Relaxed crystal structures

AlNb2O6 (P42/mnm), relaxed in r2SCAN:
{"group": "P4_2/mnm", "cell": {"a": 4.635, "c": 8.985}, "sites": [["Al", "2a", 0, 0, 0], ["Nb", "4e", 0, 0, 0.3391], ["O", "4f", 0.2863, 0.2863, 0], ["O", "8j", 0.3052, 0.3052, 0.3405]]}

LaNb2O6 (Pnma), relaxed in r2SCAN:
{"group": "Pnma", "cell": {"a": 11.222, "b": 7.735, "c": 5.45}, "sites": [["La", "4c", 0.0401, 0.25, 0.5469], ["Nb", "8d", 0.1432, 0.9963, 0.0415], ["O", "8d", 0.9763, 0.0354, 0.2297], ["O", "8d", 0.2074, 0.0504, 0.3786], ["O", "4c", 0.1448, 0.25, 0.958], ["O", "4c", 0.8754, 0.25, 0.8635]]}

Ca5Nb3O12 (P21/c), relaxed in r2SCAN:
{"group": "P2_1/n", "cell": {"a": 7.973, "b": 7.903, "c": 7.992, "beta": 92.39}, "sites": [["Ca", "2a", 0, 0, 0], ["Ca", "4e", 0.771, 0.2478, 0.2117], ["Ca", "4e", 0.2852, 0.2509, 0.2316], ["Nb", "2d", 0, 0, 0.5], ["Nb", "2c", 0.5, 0, 0.5], ["Nb", "2b", 0.5, 0, 0], ["O", "4e", 0.0351, 0.2712, 0.0779], ["O", "4e", 0.4291, 0.2506, 0.9659], ["O", "4e", 0.7269, 0.0648, 0.9497], ["O", "4e", 0.242, 0.0502, 0.451], ["O", "4e", 0.0526, 0.0581, 0.7314], ["O", "4e", 0.5472, 0.0566, 0.2454]]}

Ca5Nb3O12 (P21/c), relaxed in r2SCAN:
{"group": "P2_1/c", "cell": {"a": 5.512, "b": 8.012, "c": 11.509, "beta": 89.97}, "sites": [["Ca", "2a", 0, 0, 0], ["Ca", "4e", 0.9821, 0.2423, 0.7782], ["Ca", "4e", 0.5101, 0.27, 0.0239], ["Nb", "2c", 0, 0, 0.5], ["Nb", "4e", 0.4954, 0.0061, 0.2466], ["O", "4e", 0.1043, 0.2708, 0.9753], ["O", "4e", 0.3933, 0.2349, 0.2286], ["O", "4e", 0.6705, 0.0797, 0.8868], ["O", "4e", 0.7972, 0.0453, 0.1692], ["O", "4e", 0.6893, 0.0352, 0.3981], ["O", "4e", 0.7858, 0.0623, 0.6472]]}

YNb2O6 (Pnma), relaxed in r2SCAN:
{"group": "Pnma", "cell": {"a": 11.31, "b": 7.496, "c": 5.19}, "sites": [["Y", "4c", 0.0443, 0.25, 0.5419], ["Nb", "8d", 0.1435, 0.9911, 0.0338], ["O", "8d", 0.9753, 0.0438, 0.2404], ["O", "8d", 0.206, 0.0676, 0.3883], ["O", "4c", 0.1424, 0.25, 0.9356], ["O", "4c", 0.8861, 0.25, 0.8127]]}

Ca5Nb3O12 (P-1), relaxed in r2SCAN:
{"group": "P-1", "cell": {"a": 5.529, "b": 5.766, "c": 7.901, "alpha": 90.41, "beta": 89.99, "gamma": 90.13}, "sites": [["Ca", "1a", 0, 0, 0], ["Ca", "2i", 0.9828, 0.5599, 0.2454], ["Ca", "2i", 0.5166, 0.0538, 0.2467], ["Nb", "1e", 0.5, 0.5, 0], ["Nb", "1b", 0, 0, 0.5], ["Nb", "1h", 0.5, 0.5, 0.5], ["O", "2i", 0.1138, 0.9587, 0.2718], ["O", "2i", 0.397, 0.4652, 0.2545], ["O", "2i", 0.6683, 0.7873, 0.0586], ["O", "2i", 0.7904, 0.3266, 0.055], ["O", "2i", 0.7043, 0.7792, 0.4454], ["O", "2i", 0.7841, 0.2948, 0.4417]]}

Sr9Nb7O24 (R-3), relaxed in r2SCAN:
{"group": "R-3", "cell": {"a": 11.505, "c": 14.107}, "sites": [["Sr", "3a", 0, 0, 0], ["Sr", "6c", 0, 0, 0.2436], ["Sr", "18f", 0.3188, 0.1536, 0.4163], ["Nb", "9d", 0.5, 0, 0.5], ["Nb", "9e", 0.5, 0, 0], ["Nb", "3b", 0, 0, 0.5], ["O", "18f", 0.1798, 0.1416, 0.0976], ["O", "18f", 0.016, 0.233, 0.2385], ["O", "18f", 0.9852, 0.7199, 0.2692], ["O", "18f", 0.8324, 0.918, 0.4179]]}

Sr6Nb4O15 (C2/c), relaxed in r2SCAN:
{"group": "C2/c", "cell": {"a": 19.213, "b": 5.743, "c": 14.331, "beta": 119}, "sites": [["Sr", "4a", 0, 0, 0], ["Sr", "4e", 0, -0.0286, 0.25], ["Sr", "8f", 0.1045, 0.505, 0.157], ["Sr", "8f", 0.2959, 0.4966, 0.9512], ["Nb", "8f", 0.1013, 0.5155, 0.9004], ["Nb", "8f", 0.2023, 0.0019, 0.8026], ["O", "8f", 0.0496, 0.3497, 0.9647], ["O", "8f", 0.0686, 0.8163, 0.92], ["O", "8f", 0.1608, 0.7085, 0.8345], ["O", "8f", 0.1541, 0.2269, 0.8705], ["O", "8f", 0.2526, 0.2879, 0.7699], ["O", "8f", 0.1068, 0.9448, 0.1704], ["O", "8f", 0.3, 0.9662, 0.9529], ["O", "4e", 0, 0.519, 0.25]]}

Sr6Nb4O15 (P-1), relaxed in r2SCAN:
{"group": "P-1", "cell": {"a": 10.109, "b": 5.724, "c": 14.333, "alpha": 90.48, "beta": 118.49, "gamma": 73.49}, "sites": [["Sr", "1a", 0, 0, 0], ["Sr", "1b", 0, 0, 0.5], ["Sr", "2i", 0.0069, 0.9719, 0.2538], ["Sr", "2i", 0.2143, 0.4028, 0.1526], ["Sr", "2i", 0.2076, 0.3941, 0.662], ["Sr", "2i", 0.5969, 0.196, 0.9498], ["Sr", "2i", 0.5903, 0.2101, 0.4513], ["Nb", "2i", 0.2024, 0.4126, 0.8998], ["Nb", "2i", 0.2028, 0.3842, 0.3996], ["Nb", "2i", 0.4001, 0.8002, 0.8008], ["Nb", "2i", 0.4081, 0.7954, 0.3024], ["O", "2i", 0.0755, 0.3077, 0.9452], ["O", "2i", 0.1195, 0.5974, 0.4749], ["O", "2i", 0.1302, 0.7478, 0.9156], ["O", "2i", 0.1498, 0.111, 0.431], ["O", "2i", 0.3377, 0.5424, 0.8496], ["O", "2i", 0.304, 0.1313, 0.3234], ["O", "2i", 0.32, 0.0736, 0.877], ["O", "2i", 0.2904, 0.6248, 0.3517], ["O", "2i", 0.4767, 0.04, 0.7483], ["O", "2i", 0.5255, 0.4543, 0.2791], ["O", "2i", 0.2472, 0.8326, 0.1546], ["O", "2i", 0.1916, 0.9407, 0.6806], ["O", "2i", 0.6154, 0.6752, 0.9439], ["O", "2i", 0.5845, 0.7316, 0.4617], ["O", "2i", 0.0163, 0.4796, 0.742]]}

Sr7Nb5O18 (P21/c), relaxed in PBEsol:
{"group": "P2_1/n", "cell": {"a": 5.686, "b": 17.394, "c": 8.142, "beta": 89.56}, "sites": [["Sr", "2a", 0, 0, 0], ["Sr", "4e", 0.5034, 0.0095, 0.2565], ["Sr", "4e", 1.0084, 0.18, 0.2529], ["Sr", "4e", 0.5091, 0.3396, 0.2498], ["Nb", "2d", 0, 0, 0.5], ["Nb", "4e", 0.514, 0.1689, -0.0025], ["Nb", "4e", 0.0059, 0.3344, -0.0045], ["O", "4e", 0.8106, 0.1194, 0.0263], ["O", "4e", 0.3425, 0.0751, 0.9689], ["O", "4e", 0.7189, 0.2688, 0.0167], ["O", "4e", 0.228, 0.2427, 0.9742], ["O", "4e", 0.7835, 0.4268, 0.0217], ["O", "4e", 0.28, 0.4082, 0.9529], ["O", "4e", 0.0814, 0.9841, 0.2732], ["O", "4e", 0.4601, 0.167, 0.246], ["O", "4e", 0.0551, 0.3288, 0.2439]]}

Ca9Nb7O24 (P-1), relaxed in r2SCAN:
{"group": "P-1", "cell": {"a": 7.915, "b": 7.918, "c": 7.93, "alpha": 89.57, "beta": 88.13, "gamma": 89.7}, "sites": [["Ca", "1a", 0, 0, 0], ["Ca", "2i", 0.2186, 0.2513, 0.7243], ["Ca", "2i", 0.2295, 0.2465, 0.2129], ["Ca", "2i", 0.2747, 0.7471, 0.2741], ["Ca", "2i", 0.2819, 0.7486, 0.7615], ["Nb", "1b", 0, 0, 0.5], ["Nb", "1c", 0, 0.5, 0], ["Nb", "1d", 0.5, 0, 0], ["Nb", "1e", 0.5, 0.5, 0], ["Nb", "1f", 0.5, 0, 0.5], ["Nb", "1g", 0, 0.5, 0.5], ["Nb", "1h", 0.5, 0.5, 0.5], ["O", "2i", 0.0383, 0.7289, 0.922], ["O", "2i", 0.0438, 0.5593, 0.2542], ["O", "2i", 0.0523, 0.2538, 0.4591], ["O", "2i", 0.0635, 0.9462, 0.2694], ["O", "2i", 0.2478, 0.539, 0.5473], ["O", "2i", 0.2514, 0.9686, 0.5621], ["O", "2i", 0.2576, 0.4427, 0.9606], ["O", "2i", 0.2727, 0.0681, 0.9473], ["O", "2i", 0.4296, 0.7456, 0.0192], ["O", "2i", 0.4458, 0.0419, 0.2572], ["O", "2i", 0.4557, 0.4582, 0.2523], ["O", "2i", 0.4769, 0.2497, 0.5529]]}

Ca9Nb7O24 (R-3), relaxed in PBEsol:
{"group": "R-3", "cell": {"a": 11.117, "c": 13.888}, "sites": [["Ca", "3a", 0, 0, 0], ["Ca", "6c", 0, 0, 0.2234], ["Ca", "18f", 0.321, 0.1478, 0.4177], ["Nb", "9d", 0.5, 0, 0.5], ["Nb", "9e", 0.5, 0, 0], ["Nb", "3b", 0, 0, 0.5], ["O", "18f", 0.17, 0.1458, 0.1006], ["O", "18f", 0.0213, 0.2309, 0.2314], ["O", "18f", -0.0279, 0.7105, 0.2789], ["O", "18f", 0.8292, 0.902, 0.4205]]}
